Relaxed structures: R-3m TlBiTe2(10-14) on P-4m2 InGaP2(112) [zincblende (110)]

3 cells of TlBiTe2(10-14) on 3 of InGaP2(112), with [20-2-1] along [20-1]; the film is strained by +4.4% and +1.7% in the plane and −0.2% along its normal. The learned potential PET-MAD placed the film on the substrate, for up to three pairs of terminations. DFT then relaxed up to 6 Å on each side of the interface, with the rest of the substrate held and the rest of the film rigid, and the same atoms of each slab alone.

The interface (21 Bi, 33 Ga, 33 In, 66 P, 42 Te and 21 Tl atoms), relaxed in r2SCAN+rVV10:
216
Lattice="5.6352 8.0219 0 -11.2703 8.0219 0 0 0 56" pbc="T T F"
P -1.456 1.657 6.609
P -7.092 9.679 6.609
P -1.456 9.679 6.609
P -7.317 5.893 6.764
P -1.682 5.893 6.764
P 3.953 5.893 6.764
In -0.378 3.819 7.272
Ga -6.036 7.747 7.337
Ga -0.401 7.747 7.337
Ga 5.234 7.747 7.337
In -6.013 11.841 7.272
In -0.378 11.841 7.272
P -9.868 7.706 8.828
P -4.233 7.706 8.828
P 1.402 7.706 8.828
In -8.452 9.8 8.785
In -2.817 9.8 8.785
In 2.818 9.8 8.785
Ga -2.827 5.791 8.861
Ga 2.808 5.791 8.861
Ga -2.827 13.812 8.861
P -4.222 3.874 9.005
P 1.413 3.874 9.005
P -4.222 11.896 9.005
P -7.05 5.732 10.808
P -1.415 5.732 10.808
P -7.05 13.754 10.808
Ga -0.019 3.798 10.929
In -5.652 7.838 10.933
In -0.017 7.838 10.933
Ga -5.654 11.82 10.929
Ga -0.019 11.82 10.929
In -5.652 15.859 10.933
P -1.452 1.892 10.958
P -7.087 9.914 10.958
P -1.452 9.914 10.958
P -4.226 3.742 12.823
P 1.409 3.742 12.823
P -4.226 11.764 12.823
In -2.818 5.833 12.908
In 2.818 5.833 12.908
Ga -8.453 9.844 12.908
Ga -2.818 9.844 12.908
Ga 2.818 9.844 12.908
In -2.818 13.855 12.908
P -9.862 7.925 12.993
P -4.226 7.925 12.993
P 1.409 7.925 12.993
P -1.409 1.762 14.829
P -7.044 9.784 14.829
P -1.409 9.784 14.829
In 0 3.854 14.914
Ga -5.635 7.865 14.914
Ga 0 7.865 14.914
In -5.635 11.876 14.914
In 0 11.876 14.914
Ga -5.635 15.887 14.914
P -7.044 5.945 14.998
P -1.409 5.945 14.998
P -7.044 13.967 14.998
P -9.861 7.805 16.834
P -4.226 7.805 16.834
P 1.409 7.805 16.834
Ga -2.818 5.886 16.919
Ga 2.818 5.886 16.919
In -8.453 9.896 16.919
In -2.818 9.896 16.919
In 2.818 9.896 16.919
Ga -2.818 13.907 16.919
P -4.226 3.966 17.004
P 1.409 3.966 17.004
P -4.226 11.988 17.004
P -7.044 5.826 18.839
P -1.409 5.826 18.839
P -7.044 13.848 18.839
Ga 0 3.906 18.924
In -5.635 7.917 18.924
In 0 7.917 18.924
Ga -5.635 11.928 18.924
Ga 0 11.928 18.924
In -5.635 15.939 18.924
P -1.409 1.987 19.009
P -7.044 10.009 19.009
P -1.409 10.009 19.009
P -4.226 3.846 20.845
P 1.409 3.846 20.845
P -4.226 11.868 20.845
In -2.818 5.938 20.93
In 2.818 5.938 20.93
Ga -8.453 9.949 20.93
Ga -2.818 9.949 20.93
Ga 2.818 9.949 20.93
In -2.818 13.96 20.93
P -9.862 8.029 21.014
P -4.226 8.029 21.014
P 1.409 8.029 21.014
P -1.398 1.881 22.832
Ga 0.023 7.94 22.934
Ga -5.656 8.012 22.931
P -1.41 9.839 22.86
P -7.115 9.89 22.886
In -5.662 11.94 22.904
In -0.047 11.961 22.883
Ga -5.65 15.994 22.937
In 0.03 3.968 22.965
P -1.407 6.048 23.015
P -7.029 6.075 22.997
P -7.034 14.049 23.055
P 1.511 7.858 24.82
P -4.207 4.09 24.935
Ga -2.906 6.066 24.863
P -9.902 7.882 24.879
P -4.293 7.944 24.896
In 2.842 9.993 24.929
P -4.107 12.044 24.865
Ga -2.822 14.014 24.887
Ga 2.875 5.925 25.024
In -2.724 9.937 25.032
In -8.542 10.005 25.007
P 1.357 4.103 25.13
Ga -0.367 12.044 26.378
P -1.615 6.069 26.793
In 0.023 8.023 26.802
Ga -5.398 11.885 26.778
Ga -0.256 4.097 26.924
In -5.88 7.845 26.887
In -0.005 0.2 26.99
P -7.356 5.815 26.954
P -6.947 10.127 26.965
P -6.799 13.867 26.951
P -1.586 2.147 27.08
P -1.324 10.116 27.151
Te -4.134 11.128 28.997
Te 3.59 5.341 29.249
Bi -2.466 7.135 29.231
Bi 0.712 4.291 29.491
Te -10.091 9.168 29.47
Te 0.501 7.465 29.585
Bi -6.869 10.365 29.706
Tl -3.197 14.248 29.742
Te -5.707 7.324 29.859
Tl 3.536 9.046 29.865
Tl -0.214 11.936 29.95
Te -2.457 4.365 30.102
Te -2.558 8.055 32.742
Te -6.348 10.748 32.95
Tl 0.797 8.828 33.002
Tl -2.995 11.641 32.986
Tl -6.623 14.359 32.99
Bi -1.939 5.006 33.08
Te 1.205 5.39 33.08
Bi -5.656 7.64 33.071
Te -1.378 1.806 33.162
Te -5.141 4.479 33.166
Te -8.882 7.133 33.163
Bi -9.546 10.298 33.186
Te -2.019 4.883 36.15
Te -5.776 7.557 36.15
Te -9.532 10.231 36.15
Bi -1.419 1.743 36.256
Bi -5.176 4.417 36.256
Tl 1.397 5.759 36.257
Bi -8.932 7.091 36.256
Tl -2.359 8.433 36.257
Tl -6.116 11.107 36.257
Te 1.062 9.293 36.361
Te -2.695 11.967 36.361
Te -6.452 14.641 36.361
Te -1.452 1.68 39.402
Te -5.208 4.354 39.402
Te -8.965 7.028 39.402
Tl -1.792 5.23 39.509
Tl -5.549 7.904 39.509
Bi 1.027 9.235 39.508
Tl -9.306 10.578 39.509
Bi -2.73 11.909 39.508
Bi -6.487 14.583 39.508
Te 1.629 6.09 39.614
Te -2.127 8.764 39.614
Te -5.884 11.438 39.614
Te 0.994 9.173 42.654
Te -2.763 11.847 42.654
Te -6.519 14.521 42.654
Tl -1.225 2.026 42.761
Tl -4.982 4.7 42.761
Bi 1.594 6.032 42.761
Tl -8.738 7.374 42.761
Bi -2.162 8.706 42.761
Bi -5.919 11.38 42.761
Te -1.56 5.56 42.866
Te -5.317 8.234 42.866
Te -9.074 10.908 42.866
Te 1.699 6.187 45.946
Te -2.058 8.861 45.946
Te -5.815 11.535 45.946
Bi -1.422 5.774 46.149
Bi -5.178 8.448 46.149
Tl 1.355 9.728 46.087
Bi -8.935 11.122 46.149
Tl -2.402 12.402 46.087
Tl -6.159 15.075 46.087
Te -0.846 2.592 46.17
Te -4.602 5.266 46.17
Te -8.359 7.94 46.17
Bi -0.958 2.44 49.1
Bi -4.714 5.114 49.1
Bi -8.471 7.788 49.1
Te -1.444 5.746 49.178
Te -5.201 8.42 49.178
Te -8.958 11.094 49.178
Tl 1.883 6.46 49.269
Tl -1.873 9.134 49.269
Tl -5.63 11.807 49.269
Te 1.615 10.137 49.38
Te -2.142 12.811 49.38
Te -5.898 15.485 49.38

The strained slab of R-3m TlBiTe2(10-14) alone (21 Bi, 42 Te and 21 Tl atoms), relaxed in r2SCAN+rVV10:
84
Lattice="5.6352 8.0219 0 -11.2703 8.0219 0 0 0 33.6" pbc="T T F"
Te 0.491 8.403 6.986
Te -3.266 11.077 6.986
Te -7.023 13.751 6.985
Tl -1.668 1.373 7.062
Tl -5.425 4.047 7.062
Te -2.058 4.804 7.146
Tl -9.181 6.721 7.062
Te -5.815 7.478 7.146
Te -9.571 10.152 7.146
Bi 1.161 5.392 7.279
Bi -2.596 8.066 7.278
Bi -6.353 10.74 7.278
Bi -2.115 4.723 10.173
Te 1.072 5.233 10.205
Bi -5.872 7.397 10.173
Te -2.685 7.907 10.205
Tl 0.744 8.786 10.211
Bi -9.629 10.071 10.173
Te -6.441 10.581 10.205
Tl -3.013 11.46 10.211
Tl -6.77 14.134 10.211
Te -1.48 1.632 10.358
Te -5.237 4.306 10.358
Te -8.994 6.98 10.358
Te -1.971 4.939 13.45
Te -5.728 7.613 13.45
Te -9.484 10.287 13.45
Bi -1.371 1.798 13.557
Bi -5.128 4.472 13.557
Tl 1.445 5.815 13.558
Bi -8.884 7.146 13.557
Tl -2.311 8.489 13.558
Tl -6.068 11.162 13.558
Te 1.11 9.348 13.662
Te -2.647 12.022 13.662
Te -6.404 14.696 13.662
Te -1.404 1.736 16.703
Te -5.16 4.41 16.703
Te -8.917 7.083 16.703
Tl -1.744 5.285 16.81
Tl -5.501 7.959 16.81
Bi 1.075 9.291 16.809
Tl -9.258 10.633 16.81
Bi -2.682 11.965 16.809
Bi -6.439 14.639 16.809
Te 1.677 6.145 16.914
Te -2.079 8.819 16.914
Te -5.836 11.493 16.914
Te 1.042 9.228 19.955
Te -2.715 11.902 19.955
Te -6.471 14.576 19.955
Tl -1.177 2.082 20.062
Tl -4.934 4.756 20.062
Bi 1.642 6.087 20.061
Tl -8.69 7.43 20.062
Bi -2.114 8.761 20.061
Bi -5.871 11.435 20.061
Te -1.512 5.616 20.166
Te -5.269 8.29 20.166
Te -9.026 10.963 20.166
Te 1.747 6.242 23.246
Te -2.01 8.916 23.246
Te -5.767 11.59 23.246
Bi -1.374 5.83 23.45
Bi -5.13 8.504 23.45
Tl 1.403 9.783 23.387
Bi -8.887 11.178 23.45
Tl -2.354 12.457 23.387
Tl -6.111 15.131 23.387
Te -0.798 2.648 23.471
Te -4.554 5.322 23.471
Te -8.311 7.996 23.471
Bi -0.91 2.495 26.401
Bi -4.666 5.169 26.401
Bi -8.423 7.843 26.401
Te -1.396 5.801 26.479
Te -5.153 8.475 26.479
Te -8.91 11.149 26.479
Tl 1.931 6.515 26.57
Tl -1.825 9.189 26.57
Tl -5.582 11.863 26.57
Te 1.663 10.193 26.681
Te -2.094 12.867 26.681
Te -5.85 15.541 26.681
